Relaxed surfaces of Ni2In3 (P-3m1)

Miller indices refer to the conventional cell with roughly a = 4.4 Å, c = 5.3 Å. A slab's termination, or an adsorbate's site, needn't be the most stable one. Unless it was free, the lattice is the bulk crystal's, which may come from another functional.

A (11-20) slab with OH added as an adsorbate (HIn12Ni8O), relaxed in RPBE with the first 10 atoms held:
22
Lattice="5.3986 0 0 0 7.7808 0 0 0 21.0784" pbc="T T F"
In 0 0 5.743
In 1.9 2.632 5.775
In 3.499 5.149 5.775
Ni 4.662 2.583 6.072
Ni 0.736 5.198 6.072
In 3.455 1.306 8.117
In 1.944 6.475 8.117
Ni 0.744 1.264 8.156
In 0 3.89 8.214
Ni 4.655 6.517 8.156
In 5.396 7.779 10.322
Ni 4.66 2.623 10.444
In 1.946 2.547 10.478
Ni 0.71 5.129 10.522
In 3.427 5.176 10.453
Ni 4.637 6.511 12.401
Ni 0.726 1.203 12.499
In 3.483 1.226 12.83
In 1.915 6.462 12.82
In 0.024 3.811 12.86
O 1.404 4.832 14.315
H 2.152 4.299 14.641

A (11-20) slab with OH added as an adsorbate (HIn12Ni8O), relaxed in RPBE with the first 10 atoms held:
22
Lattice="5.3986 0 0 0 7.7808 0 0 0 21.0784" pbc="T T F"
In 0 0 5.743
In 1.9 2.632 5.775
In 3.499 5.149 5.775
Ni 4.662 2.583 6.072
Ni 0.736 5.198 6.072
In 3.455 1.306 8.117
In 1.944 6.475 8.117
Ni 0.744 1.264 8.156
In 0 3.89 8.214
Ni 4.655 6.517 8.156
In 1.947 2.608 10.441
Ni 0.748 5.15 10.431
In 3.458 5.225 10.381
In 0.089 7.78 10.378
Ni 4.651 2.586 10.485
Ni 0.75 1.442 12.543
Ni 4.597 6.469 12.5
In 3.588 1.152 12.786
In 5.19 3.946 12.8
In 1.86 6.412 12.761
O 1.955 1.975 14.086
H 1.767 1.395 14.844
